Relaxed structures: amorphous SiO2/HfO2 with an oxide layer of 75% U and 25% Nd

Each slab has the added oxide between SiO2 below and HfO2 above. Learned potentials melted, quenched and relaxed it. DFT then relaxed only its middle, for up to 12 steps.

A slab (Hf24Nd2O117Si24U6), relaxed in r2SCAN:
173
Lattice="10.5 0 0 0 10.5 0 0 0 30" pbc="T T F"
O 3.967 4.629 5.032
O 3.258 1.998 5.268
O 1.226 3.705 5.324
O 4.621 7.228 5.365
Si 2.859 3.557 5.627
O 6.643 5.344 5.695
Si 5.016 5.669 5.779
O 6.356 9.007 6.03
O 9.648 1.973 6.096
O 9.304 4.615 6.075
O 8.404 7.239 6.133
O 3.869 9.921 6.084
Si 10.417 3.417 6.306
Si 4.815 8.59 6.299
O 8.76 9.915 6.257
Si 3.644 0.997 6.514
Si 8.084 5.656 6.46
Si 7.81 8.662 6.662
Si 8.967 0.831 7.045
O 5.014 1.647 7.103
O 2.965 3.715 7.239
O 4.716 5.544 7.357
O 7.546 1.38 7.603
O 2.458 1.23 7.656
O 0.539 3.223 7.825
O 4.599 8.04 7.829
O 2.336 6.853 8.013
O 8.011 5.58 8.089
Si 6.07 1.26 8.25
Si 2.073 2.758 8.191
O 9.85 0.458 8.339
Si 3.93 6.607 8.255
O 7.625 8.585 8.295
O 5.637 10.237 8.618
O 10.43 6.488 8.813
O 0.984 8.976 8.904
Si 1.242 7.38 9.087
Si 8.959 5.94 9.374
Si 6.678 9.287 9.454
Si 0.232 10.261 9.48
O 5.908 2.068 9.658
O 2.507 3.081 9.695
O 4.191 6.21 9.782
O 7.462 0.037 10.246
O 1.352 0.69 10.248
O 8.952 4.518 10.194
O 8.527 7.004 10.562
O 1.876 7.079 10.588
O 6.02 8.406 10.588
O 9.792 9.747 10.668
Si 6.628 1.265 10.878
Si 2.066 3.629 11.133
O 0.762 4.517 11.064
Si 3.248 6.345 11.072
Si 9.754 4.368 11.595
O 3.138 4.755 11.637
O 7.49 2.335 11.675
Si 1.815 0.815 11.81
O 5.707 0.573 12.05
O 3.294 0.354 12.245
O 1.887 2.405 12.155
O 5.92 4.74 12.198
Si 8.648 7.002 12.207
Si 9.851 9.813 12.266
O 9.734 2.98 12.428
O 3.948 6.96 12.358
O 9.416 5.609 12.574
O 9.56 8.295 12.725
O 0.815 10.399 12.693
Nd 5.557 8.557 12.775
O 8.814 0.401 12.866
Si 8.518 2.003 12.872
Si 4.523 1.034 13.104
O 7.285 7.089 13.052
O 4.57 2.577 13.508
U 4.755 4.858 13.512
O 7.964 2.371 14.306
O 4.727 0.022 14.362
O 5.002 6.995 14.706
O 3.393 4.969 14.806
O 6.357 4.72 14.994
O 9.358 6.904 15.113
O 2.237 7.729 15.084
O 6.835 8.661 15.128
O 10.384 9.843 15.633
Hf 6.907 2.959 15.828
U 7.088 6.979 15.774
U 0.047 7.954 16.089
O 6.679 0.747 16.182
U 3.461 6.849 16.191
U 4.932 0.281 16.597
O 3.086 0.423 16.698
O 5.109 2.626 16.909
O 7.711 5.786 16.941
O 1.325 6.085 16.935
O 1.24 2.905 17.036
O 4.791 5.981 17.09
O 8.195 3.154 17.171
O 8.652 8.347 17.233
O 4.504 8.644 17.164
Nd 0.766 0.771 17.273
O 1.325 8.757 17.377
Hf 1.22 4.452 18.094
O 5.732 10.276 18.676
O 3.202 4.592 18.75
O 9.865 4.59 18.84
O 9.818 1.805 18.943
O 6.446 4.633 18.909
O 3.434 1.945 18.983
U 4.863 3.361 18.955
Hf 8.361 3.251 19.136
O 10.14 7.149 19.147
O 3.113 7.18 19.051
O 6.567 2.132 19.172
O 6.579 7.535 19.185
Hf 8.488 8.37 19.237
Hf 4.734 8.587 19.346
Hf 1.385 8.28 19.376
O 10.448 9.723 19.443
O 2.777 9.723 19.529
O 1.324 4.814 20.376
O 8.113 9.991 20.367
Hf 6.455 0.647 20.557
Hf 9.903 0.763 20.607
Hf 9.986 5.721 20.601
Hf 3.098 5.804 20.59
Hf 6.548 5.928 20.573
Hf 3.205 0.8 20.655
O 8.225 4.681 20.739
O 4.8 4.674 20.753
O 1.312 1.502 21.045
O 4.797 7.196 21.041
O 8.351 7.192 21.032
O 4.863 9.913 20.951
O 4.843 2.006 21.092
O 8.287 1.968 21.076
O 1.399 7.27 21.128
O 3.07 0.755 22.738
O 6.567 0.757 22.736
O 10.066 0.754 22.733
O 3.07 6.005 22.737
O 6.563 6.005 22.738
O 10.068 6.004 22.734
O 3.071 3.282 22.929
O 6.565 3.283 22.931
O 10.07 3.28 22.929
O 3.071 8.531 22.93
O 6.566 8.533 22.928
O 10.068 8.532 22.929
Hf 1.32 2.166 23.217
Hf 4.818 2.165 23.221
Hf 8.317 2.166 23.218
Hf 1.318 7.417 23.215
Hf 4.819 7.415 23.219
Hf 8.317 7.417 23.218
Hf 3.07 4.752 24.32
Hf 6.567 4.751 24.322
Hf 10.07 4.752 24.317
Hf 3.071 10.001 24.321
Hf 6.569 10.002 24.32
Hf 10.069 10.004 24.318
O 1.315 0.797 24.691
O 4.822 0.796 24.697
O 8.32 0.796 24.693
O 1.321 3.604 24.744
O 8.318 3.602 24.744
O 1.316 6.046 24.687
O 4.818 6.045 24.695
O 8.32 6.043 24.688
O 1.321 8.856 24.742
O 4.819 8.853 24.747
O 8.317 8.854 24.744
O 4.817 3.601 24.752

A slab (Hf24Nd2O117Si24U6), relaxed in r2SCAN:
173
Lattice="10.5 0 0 0 10.5 0 0 0 31" pbc="T T F"
O 2.502 4.258 5.46
O 5.231 5.897 5.682
O 10.445 3.09 5.878
Si 3.899 4.96 6.109
O 7.493 2.953 6.303
O 7.966 6.501 6.338
O 4.702 3.563 6.437
Si 1.437 3.488 6.473
Si 9.06 3.06 6.819
Si 6.396 6.218 6.826
O 0.376 6.528 6.851
O 2.119 2.193 7.137
O 3.147 6.063 7.082
Si 6.14 3.351 7.186
Si 9.309 6.097 7.221
O 9.16 4.525 7.463
O 5.918 7.503 7.681
O 1.319 4.409 7.833
O 6.425 4.864 7.763
Si 1.668 5.991 7.772
O 9.197 1.808 7.852
O 5.834 2.175 8.256
O 5.696 10.062 8.42
O 3.481 0.656 8.502
Si 2.323 1.757 8.689
O 9.209 6.753 8.67
Si 6.169 8.598 8.841
Si 5.029 0.92 8.92
O 7.749 8.847 9.032
O 0.892 1.212 9.211
Si 9.854 1.72 9.334
O 1.892 6.64 9.252
O 3.019 2.878 9.737
Si 8.629 7.703 9.824
O 9.81 3.179 9.993
O 5.339 8.095 10.181
O 9.031 0.654 10.255
O 5.188 0.971 10.584
O 5.33 4.211 10.589
O 9.767 8.608 10.557
Si 3.801 3.854 10.827
Si 1.681 6.16 10.763
O 7.765 6.834 10.844
O 0.325 5.354 11.036
O 2.932 5.194 11.15
Si 9.706 10.053 11.244
Si 10.207 3.894 11.407
O 1.663 7.618 11.447
O 0.67 0.203 11.547
Si 5.277 8.115 11.784
Nd 6.957 5.11 11.937
O 0.937 2.977 12.035
O 3.894 3.069 12.333
O 8.894 4.034 12.286
O 3.823 8.75 12.292
O 6.275 9.258 12.426
O 3.054 0.709 12.467
U 5.193 0.676 12.599
O 7.038 1.383 12.823
O 5.576 6.917 12.821
Si 2.32 8.234 12.758
O 9.088 9.955 12.761
U 1.339 1.263 13.159
O 9.894 7.279 13.207
O 1.457 9.321 13.591
O 2.399 6.901 13.668
O 10.158 1.79 13.894
Si 3.841 3.347 13.935
Hf 8.383 0.864 14.235
O 3.961 4.881 14.335
O 5.007 10.358 14.307
O 5.281 2.723 14.425
U 9.838 8.473 14.509
O 2.538 2.628 14.555
Hf 6.037 8.336 14.602
Si 3.138 6.163 14.85
O 7.188 4.537 14.875
O 7.545 7.035 14.861
O 7.636 9.652 15.011
O 9.707 5.751 15.338
O 4.27 7.184 15.418
O 10.062 10.142 15.386
Si 6.443 3.213 15.529
O 7.575 2.071 15.551
Si 8.089 5.697 15.638
O 1.946 5.466 15.8
O 0.788 7.721 15.954
Si 0.49 6.152 16.303
O 10.292 3.135 16.591
O 5.954 8.699 16.588
O 3.773 1.478 16.715
O 5.777 3.531 16.956
O 9.015 8.106 17.015
Nd 2.029 3.211 17.092
O 2.785 8.861 17.149
O 7.873 5.545 17.233
O 1.115 0.989 17.364
Hf 7.671 9.504 17.458
O 6.594 0.744 17.694
U 4.257 7.786 17.694
O 0.115 5.802 17.8
O 5.527 6.416 17.934
U 0.778 9.675 17.907
O 9.293 0.219 18.076
Hf 9.614 2.305 18.124
U 4.815 1.374 18.297
O 2.928 6.101 18.271
Hf 6.405 4.645 18.721
Hf 9 6.702 18.758
O 3.358 2.66 18.948
O 4.701 9.64 18.854
O 8.163 3.283 19.055
O 0.557 3.162 19.231
O 0.125 8.226 19.219
O 7.707 8.543 19.222
O 1.98 10.033 19.325
O 5.878 2.707 19.555
O 7.507 5.819 19.753
Si 3.345 6.024 19.863
O 4.462 4.853 20.011
O 4.012 7.509 19.997
O 10.044 6.039 20.502
O 7.807 0.729 20.708
O 4.254 0.952 20.672
O 2.006 5.982 20.782
Hf 3.967 9.463 20.798
Hf 0.556 4.262 20.869
Hf 7.606 2.64 21.046
Hf 4.125 2.927 21.031
Hf 7.656 9.347 21.063
Hf 0.638 7.649 21.199
O 2.3 3.524 21.607
O 9.347 3.506 21.609
O 2.237 8.825 21.632
O 9.464 8.759 21.638
O 5.778 9.088 21.615
O 5.938 3.497 21.754
O 0.592 2.248 23.298
O 4.089 2.248 23.299
O 7.591 2.251 23.297
O 0.593 7.499 23.3
O 4.09 7.499 23.301
O 7.594 7.5 23.3
O 0.597 4.776 23.495
O 4.096 4.775 23.494
O 7.597 4.777 23.492
O 0.596 10.024 23.494
O 4.095 10.024 23.494
O 7.596 10.026 23.491
Hf 2.346 3.66 23.784
Hf 5.846 3.662 23.782
Hf 9.346 3.662 23.782
Hf 2.345 8.911 23.786
Hf 5.845 8.912 23.783
Hf 9.345 8.912 23.784
Hf 0.596 0.997 24.882
Hf 4.096 0.998 24.883
Hf 7.597 0.998 24.881
Hf 0.598 6.247 24.885
Hf 4.098 6.245 24.885
Hf 7.597 6.247 24.884
O 2.342 2.29 25.257
O 5.843 2.292 25.253
O 9.343 2.292 25.254
O 2.349 5.098 25.309
O 5.848 5.1 25.308
O 9.347 5.1 25.308
O 2.343 7.54 25.26
O 5.843 7.541 25.256
O 9.346 7.541 25.258
O 2.346 10.349 25.308
O 9.346 10.35 25.308
O 5.848 10.35 25.307

A slab (Hf24Nd2O117Si24U6), relaxed in r2SCAN:
173
Lattice="10.5 0 0 0 10.5 0 0 0 30" pbc="T T F"
O 4.016 4.548 5.158
O 9.2 5.596 5.23
O 5.059 8.904 5.239
O 1.372 5.433 5.277
O 3.246 7.139 5.338
O 6.581 5.103 5.364
O 7.426 7.683 5.404
O 5.934 2.507 5.522
O 7.062 10.428 5.476
O 8.515 2.015 5.625
O 2.529 9.743 5.616
Si 2.9 5.617 5.745
O 0.161 3.307 5.798
Si 5.436 4.038 5.83
Si 7.759 6.128 5.812
O 0.315 0.647 5.928
Si 3.629 8.592 5.91
Si 6.535 8.962 5.905
Si 0.003 4.905 5.951
Si 7.073 1.446 6.056
Si 9.963 1.967 6.328
Si 1.467 10.311 6.701
O 5.168 4.098 7.445
O 2.956 5.472 7.371
O 7.894 6.068 7.423
O 0.84 8.974 7.42
O 3.792 8.636 7.545
O 6.391 8.9 7.544
O 10.377 5.223 7.55
O 7.075 1.338 7.674
O 2.117 0.875 7.775
O 9.82 1.981 7.948
O 5.305 6.587 7.904
Si 4.356 5.309 8.169
O 4.625 1.343 8.254
Si 5.158 8.145 8.287
Si 9.157 5.873 8.403
O 9.758 7.354 8.697
Si 0.672 8.124 8.807
Si 6.077 1.505 8.922
Si 3.183 1.141 8.96
O 1.984 7.256 9.264
Si 9.706 2.107 9.539
O 5.76 2.775 9.839
O 4.397 5.042 9.765
O 8.617 5.289 9.775
O 6.477 0.295 9.914
O 2.802 2.399 9.932
O 0.248 3.3 9.933
O 5.287 8.405 9.874
O 8.239 2.739 9.974
O 3.31 10.412 10.039
O 9.933 0.778 10.349
O 0.52 8.81 10.303
Si 5.259 4.014 10.705
Si 8.155 4.137 10.809
Si 6.067 9.516 10.765
O 0.756 5.592 11.1
Si 0.332 4.067 11.346
O 6.668 4.544 11.339
U 1.797 7.332 11.43
Si 2.87 2.675 11.547
O 7.307 8.995 11.627
Si 3.432 10.334 11.664
O 4.204 3.544 11.836
Nd 9.588 9.731 11.893
O 9.312 4.056 11.971
O 5.024 9.975 11.986
O 1.532 3.339 12.177
O 2.543 9.16 12.224
O 3.028 1.25 12.321
O 3.128 6.391 12.452
O 0.279 7.756 12.767
O 7.48 0.596 13.584
O 10.155 0.686 13.678
O 5.847 7.598 13.842
O 8.465 8.675 13.93
U 6.599 9.274 13.899
Si 8.811 1.053 14.502
O 4.417 4.654 14.591
U 3.828 6.308 14.733
O 3.324 7.986 14.766
O 8.856 2.575 14.993
O 1.526 5.951 15.015
O 9.116 6.061 15.031
U 10.245 7.502 15.007
O 3.354 0.078 15.182
O 0.631 9.074 15.255
Nd 1.416 1.108 15.38
O 8.679 0.215 15.899
O 5.854 9.924 15.915
O 1.986 3.364 15.994
O 5.609 6.589 16.548
O 7.969 7.973 16.526
Si 4.255 10.201 16.458
Hf 8.899 2.423 17.02
U 1.398 4.971 16.96
O 0.314 6.991 17.034
O 10.125 4.228 17.076
O 3.19 5.982 17.099
U 7.532 6.055 17.242
O 7.502 4.103 17.259
O 3.88 8.861 17.283
O 4.147 1.057 17.374
O 0.231 1.591 17.39
Hf 7.502 9.767 17.439
O 7.32 1.284 17.767
Hf 4.493 7.203 18.224
O 8.783 6.415 18.643
O 6.052 9.051 18.68
O 9.051 9.254 18.705
O 2.145 3.582 18.795
O 1.636 8.821 18.848
Hf 3.849 2.236 18.902
O 5.414 3.562 18.918
Hf 0.068 7.642 18.942
O 6.155 6.223 19.034
O 9.028 2.648 19.126
O 1.003 5.952 19.343
Hf 0.488 2.202 19.429
Hf 7.035 2.328 19.565
O 2.363 1.112 19.675
O 3.752 6.094 19.923
O 5.18 1.199 19.958
O 0.095 0.59 20.515
Hf 2.111 4.815 20.536
Hf 5.425 4.888 20.465
Hf 1.907 9.845 20.473
Hf 5.691 9.85 20.539
O 7.476 0.684 20.597
Hf 8.963 9.876 20.645
O 3.814 9.081 20.897
O 0.608 3.494 20.962
O 3.792 3.627 20.965
O 7.039 3.705 20.989
O 0.164 8.548 20.964
O 7.307 8.695 21.09
O 2.033 4.76 22.669
O 5.535 4.761 22.669
O 9.033 4.76 22.668
O 2.031 10.012 22.681
O 5.534 10.011 22.679
O 9.031 10.012 22.684
O 2.033 2.231 22.868
O 5.53 2.232 22.869
O 9.031 2.233 22.87
O 2.033 7.486 22.873
O 5.531 7.485 22.872
O 9.033 7.485 22.874
Hf 0.282 3.346 23.15
Hf 3.782 3.345 23.152
Hf 7.281 3.347 23.151
Hf 0.282 8.6 23.166
Hf 3.783 8.598 23.163
Hf 7.282 8.599 23.164
Hf 2.032 0.763 24.263
Hf 5.532 0.761 24.262
Hf 9.03 0.764 24.264
Hf 2.032 6.008 24.255
Hf 5.531 6.008 24.255
Hf 9.031 6.007 24.255
O 0.282 4.712 24.625
O 3.783 4.712 24.626
O 7.285 4.713 24.625
O 0.283 9.966 24.64
O 3.786 9.964 24.637
O 7.28 9.966 24.64
O 0.282 1.908 24.68
O 3.78 1.906 24.683
O 7.28 1.908 24.681
O 0.282 7.152 24.684
O 3.78 7.152 24.685
O 7.28 7.153 24.684

A slab (Hf24Nd2O117Si24U6), relaxed in r2SCAN:
173
Lattice="10.5 0 0 0 10.5 0 0 0 31" pbc="T T F"
O 4.233 2.712 5.545
O 6.726 3.791 5.475
O 1.91 1.123 5.934
O 9.252 4.657 5.971
O 4.84 5.424 6.139
Si 5.255 3.833 6.16
O 0.233 6.815 6.288
O 0.331 9.541 6.31
Si 3.357 1.663 6.461
Si 7.985 3.82 6.503
O 4.16 0.255 6.689
O 8.288 2.269 6.821
O 8.543 8.26 6.764
Si 10.364 5.351 6.926
Si 10.164 8.204 6.923
Si 1.011 0.326 7.036
O 1.026 4.237 7.069
O 6.202 9.382 7.163
O 4.175 7.852 7.295
Si 4.406 6.244 7.505
Si 4.647 9.438 7.542
O 10.489 1.35 7.741
O 2.946 2.609 7.742
O 5.408 3.419 7.757
Si 7.622 9.087 7.817
O 7.623 4.59 7.893
O 3.037 5.492 7.895
Si 8.918 1.454 8.06
Si 2.288 4.052 8.07
O 8.337 10.475 8.153
O 1.908 10.267 8.26
O 9.9 5.67 8.459
O 10.433 8.205 8.537
Si 6.268 4.406 8.746
O 5.475 5.844 8.713
O 4.267 9.809 9.083
O 7.386 8.302 9.202
O 8.599 2.178 9.457
Si 10.288 6.881 9.465
Si 2.745 9.994 9.591
O 2.142 3.874 9.736
O 2.268 8.571 10.059
O 6.234 3.937 10.292
O 1.088 6.451 10.347
O 9.246 7.177 10.615
Si 7.73 7.67 10.634
O 2.502 0.478 10.841
O 6.971 6.269 10.907
Si 8.356 2.189 11.04
Si 1.81 7.623 11.216
Si 2.476 3.534 11.292
Si 7.081 4.759 11.434
O 7.077 1.394 11.55
O 8.422 3.804 11.455
O 3.737 2.533 11.581
O 9.591 1.416 11.771
O 7.526 8.761 11.759
Si 3.498 0.986 12.037
O 1.226 2.782 12.015
O 4.748 0.02 12.1
O 3.125 7.218 12.053
O 2.719 4.765 12.29
O 0.755 8.259 12.293
Hf 6.611 10.251 12.597
Si 0.068 2.103 12.836
O 6.836 4.922 13.046
Si 2.907 6.078 13.189
O 9.574 6.437 13.358
O 2.906 0.876 13.566
Si 0.307 7.481 13.652
O 9.708 3.118 13.777
O 5.783 8.361 13.886
O 0.418 0.925 13.974
O 1.575 6.51 14.043
O 4.135 6.018 14.197
O 7.408 0.206 14.281
U 8.532 4.939 14.323
Si 1.873 0.814 14.787
O 10.387 8.525 14.806
Nd 8.752 1.492 15.275
O 7.397 3.42 15.312
U 5.513 7.207 15.276
O 7.634 6.463 15.465
O 1.869 2.071 15.772
O 1.998 10.027 15.841
O 4.763 2.624 15.943
O 9.636 4.878 15.863
O 4.759 8.876 16.381
O 5.33 5.881 16.578
Hf 0.234 9.063 16.694
U 5.99 3.421 16.968
O 9.937 0.527 17.116
O 1.989 4.615 17.056
O 0.558 7.182 17.113
O 7.358 1.315 17.263
Hf 2.459 2.768 17.508
O 8.827 8.757 17.483
Nd 8.87 6.333 17.592
Hf 3.374 9.586 17.574
O 7.267 4.322 17.902
O 3.643 1.08 18.086
O 3.262 7.564 18.147
O 4.189 3.785 18.179
Hf 1.84 6.096 18.213
U 8.46 0.168 18.49
O 1.379 9.438 18.563
O 1.234 2.581 19.07
O 0.195 5.767 19.284
O 4.403 9.502 19.373
O 6.868 10.126 19.586
O 8.556 2.111 19.706
O 5.798 2.523 19.734
O 5.517 6.055 19.695
O 8.244 6.223 19.76
O 2.972 5.738 20.003
Hf 4.155 7.563 19.993
Hf 4.401 0.961 20.069
Hf 4.392 4.315 20.084
O 9.35 9.706 20.097
O 2.485 0.477 20.708
O 3.348 2.777 20.839
U 1.097 9.505 20.845
Hf 1.349 2.501 21.033
Hf 9.836 5.908 21.013
O 2.624 8.308 21.063
U 7.397 2.496 21.24
Hf 6.849 6.116 21.217
Hf 7.443 9.382 21.428
O 8.224 4.44 21.503
O 5.631 7.914 21.538
O 0.332 4.184 21.629
O 0.196 7.761 21.588
O 5.565 0.725 21.694
O 0.267 0.834 21.664
O 5.649 4.337 21.703
O 8.195 7.607 21.772
O 8.123 0.793 21.896
O 1.487 2.539 23.345
O 6.737 2.541 23.344
O 1.485 6.029 23.346
O 6.736 6.031 23.346
O 1.483 9.53 23.342
O 6.733 9.535 23.341
O 4.21 2.531 23.545
O 9.458 2.533 23.539
O 4.207 6.029 23.546
O 9.457 6.032 23.542
O 4.205 9.527 23.539
O 9.456 9.533 23.533
Hf 0.071 0.783 23.825
Hf 5.319 0.779 23.826
Hf 0.074 4.282 23.829
Hf 5.324 4.281 23.833
Hf 0.07 7.782 23.825
Hf 5.319 7.779 23.828
Hf 2.735 2.529 24.932
Hf 7.985 2.531 24.929
Hf 2.734 6.027 24.934
Hf 7.985 6.032 24.931
Hf 2.732 9.525 24.929
Hf 7.984 9.531 24.925
O 1.437 0.783 25.299
O 6.688 0.785 25.298
O 9.129 0.779 25.35
O 1.44 4.282 25.307
O 6.691 4.284 25.308
O 1.437 7.779 25.301
O 6.689 7.786 25.3
O 3.877 0.774 25.352
O 3.883 4.277 25.358
O 9.133 4.28 25.352
O 3.878 7.779 25.356
O 9.13 7.785 25.351

A slab (Hf24Nd2O117Si24U6), relaxed in r2SCAN:
173
Lattice="10.5 0 0 0 10.5 0 0 0 30" pbc="T T F"
O 2.177 1.953 5.144
O 4.917 3.121 5.405
O 10.025 1.533 5.561
O 7.594 2.522 5.658
O 1.139 9.95 5.663
O 7.888 10.375 5.79
Si 1.027 1.058 5.922
Si 3.613 2.255 5.916
O 4.228 0.771 6.09
Si 8.544 1.323 6.206
Si 6.32 3.353 6.242
O 6.665 4.953 6.25
O 7.317 7.693 6.188
O 0.892 7.412 6.402
O 9.104 5.886 6.523
O 3.289 8.769 6.541
O 0.946 4.78 6.744
Si 1.653 8.799 6.711
Si 7.544 6.204 6.83
Si 7.343 9.203 6.791
Si 0.102 6.146 7.052
Si 4.272 9.977 7.06
O 3.107 3.1 7.216
O 5.803 9.532 7.182
O 1.308 1.248 7.527
O 6.145 2.661 7.721
Si 2.081 4.221 7.752
O 8.712 1.345 7.851
O 3.034 5.487 8.107
O 8.376 9.32 8.071
O 1.35 9.315 8.252
O 3.615 0.023 8.445
O 7.179 6.339 8.409
Si 2.012 0.276 8.639
O 10.498 6.438 8.632
Si 8.544 0.18 8.975
O 1.257 3.702 9.091
Si 5.868 3.265 9.21
O 5.207 4.78 9.158
Si 3.793 5.441 9.573
O 4.835 2.206 9.857
Si 7.341 6.873 9.92
O 6.402 8.192 9.86
O 7.521 0.871 10.031
O 1.848 0.879 10.092
O 9.607 10.133 10.111
O 7.149 3.376 10.154
Si 10.259 6.553 10.194
O 9.513 2.627 10.419
Si 0.302 3.564 10.435
O 3.38 6.795 10.409
O 8.842 7.281 10.365
O 3.439 4.411 10.845
O 10.343 5.073 10.846
O 0.882 7.465 10.892
O 4.972 10.249 10.907
O 6.944 5.862 11.128
Si 5.021 1.337 11.2
Si 7.95 2.27 11.165
Si 5.972 9.014 11.181
Si 2.041 1.483 11.559
O 1.361 2.966 11.597
Si 2.267 7.09 11.607
Si 8.865 10.165 11.566
O 7.385 9.46 11.896
O 3.614 1.788 12.015
O 6.319 1.727 12.056
O 5.223 7.924 12.077
O 8.699 1.131 12.261
Si 7.067 4.907 12.418
O 8.03 3.559 12.482
O 1.467 0.45 12.593
O 5.536 4.323 12.634
O 2.017 5.796 12.633
O 2.573 8.305 12.632
O 9.797 9.324 12.591
U 3.521 4.229 12.825
O 7.659 5.601 13.775
U 0.92 9.381 13.834
O 4.908 9.932 13.844
O 4.339 6.204 13.923
O 0.013 4.038 13.97
U 4.585 8.098 14.049
Nd 7.09 0.389 14.116
O 10.267 7.367 14.17
O 6.637 8.106 14.382
O 2.896 3.751 14.488
Hf 8.711 3.832 14.665
Hf 0.759 5.681 14.761
O 0.21 0.321 14.873
O 2.58 9.754 14.93
Hf 8.361 7.37 15.034
O 5.943 1.906 15.291
O 8.762 1.907 15.281
O 2.181 7.152 15.302
O 8.601 9.383 15.53
O 9.431 5.555 15.722
O 7.398 4.058 16.503
O 4.345 8.329 16.471
Hf 9.451 0.403 16.562
O 1.302 4.709 16.573
O 0.677 8.921 16.699
O 7.581 6.947 16.847
U 2.513 8.603 16.774
Hf 6.077 2.359 17.114
Nd 2.546 2.547 17.162
O 4.521 3.797 17.284
O 0.64 1.154 17.52
O 4.362 1.136 17.551
O 7.7 1.067 17.564
U 7.738 5.41 18.063
O 9.744 6.854 18.324
U 0.796 5.424 18.415
O 2.324 6.997 18.357
O 9.616 4.306 18.483
O 5.749 6.45 18.549
O 9.439 9.783 18.675
O 2.572 9.67 18.778
O 2.442 4.287 18.882
O 6.497 4.063 18.95
Hf 4.555 4.804 18.996
O 5.991 9.634 18.952
Hf 4.336 0.34 19.415
Hf 0.669 0.42 19.427
Hf 7.722 0.298 19.466
O 5.997 1.647 19.632
O 2.481 1.677 19.561
O 9.497 1.571 19.828
Hf 5.965 7.882 20.041
Hf 9.491 7.935 20.053
O 7.853 6.299 20.166
Hf 2.514 7.96 20.183
O 0.757 6.322 20.326
O 4.072 6.321 20.35
O 0.718 8.978 20.412
O 4.239 8.919 20.534
O 7.776 8.878 20.463
O 4.337 3.722 20.874
O 0.746 3.642 21.138
O 7.786 3.599 21.254
O 0.863 1.109 21.446
O 7.661 1.06 21.446
O 4.224 1.15 21.421
Hf 2.479 2.57 21.517
Hf 6.061 2.569 21.558
Hf 9.518 2.605 21.611
O 2.489 7.064 22.033
O 5.991 7.063 22.027
O 9.503 7.06 22.031
Hf 0.761 5.527 22.231
Hf 4.261 5.53 22.23
Hf 7.766 5.528 22.229
O 2.51 4.541 22.728
O 6.011 4.544 22.726
O 9.509 4.537 22.737
O 2.494 9.635 22.709
O 5.999 9.636 22.697
O 9.494 9.631 22.712
Hf 4.241 0.236 23.246
Hf 0.74 0.233 23.256
Hf 7.742 0.235 23.258
O 2.5 1.571 23.412
O 5.998 1.571 23.414
O 9.501 1.567 23.43
Hf 2.497 7.967 23.838
Hf 5.997 7.972 23.833
Hf 9.5 7.963 23.839
O 0.751 6.712 23.976
O 4.25 6.716 23.97
O 7.751 6.718 23.967
O 4.253 9.158 24.549
O 0.746 9.153 24.558
O 7.74 9.156 24.558
